Computed properties of WInOI4 (C2/m)

This crystal was derived from WTlOBr4 (C2/m; itself a constructed crystal) by replacing Tl by In, then replacing Br by I.

r2SCAN+rVV10: meta-GGA DFT (VASP), gave the structure
rev-vdW-DF2: plane-wave DFT (VASP), relaxed for itself
OFR2: meta-GGA DFT (VASP), at the r2SCAN+rVV10 geometry

Computing times, on virtual CPUs of a shared Intel Xeon server
Method | k-points | One run
r2SCAN+rVV10 (VASP) | 10×10×5 | 5.2 min on 16 CPUs
rev-vdW-DF2 (VASP) | 10×10×5 | 2.9 min on 12 CPUs
OFR2 (VASP) | 10×10×5 | 1.8 min on 12 CPUs
One run is the wall time to compute the 7-atom cell from scratch, at fixed geometry with those k-points, plus any analysis of its bands, orbitals and charges, which differs between methods.

The formation energy's elemental references include the I2 molecule. OFR2 is an orbital-free form of r2SCAN, made for metals, which takes the density's Laplacian in place of the kinetic energy density. The density of states is a broadened average over interpolated bands, and can be 20% or more from the value at the Fermi level itself. A review of the runs doubts the density of states, as the average over energy may be far from the value at the Fermi level itself, and can even change the other way.

The crystal is monoclinic (C2/m). Its primitive cell in POSCAR format:
WInOI4
1.0
2.1257 -1.9109 6.7943
2.125 1.9119 6.7942
-8.1938 -0.0015 0.0024
O I W In
1 4 1 1
Direct
0 0 0.5
0.3576 0.3576 0.1899
0.6424 0.6424 0.8101
0.3621 0.3621 0.6702
0.6379 0.6379 0.3298
0.5 0.5 0.5
0 0 0

Method | Formation energy (eV/atom) | Volume per atom (Å³) | Density of states at E_F (states/eV per atom)
r2SCAN+rVV10 | −0.902 | 30.41 | 0.51
rev-vdW-DF2 | −0.905 | 30.48 | 0.70
OFR2 | n/a | n/a | 0.65

It has no band gap in r2SCAN+rVV10, and the states at the Fermi level are mainly W d and I p. Local-orbital LDA in the program SIESTA disagrees on the formation energy, giving −1.213 eV/atom. The hybrid HSE06 in the program VASP has no result, as it failed a test of convergence.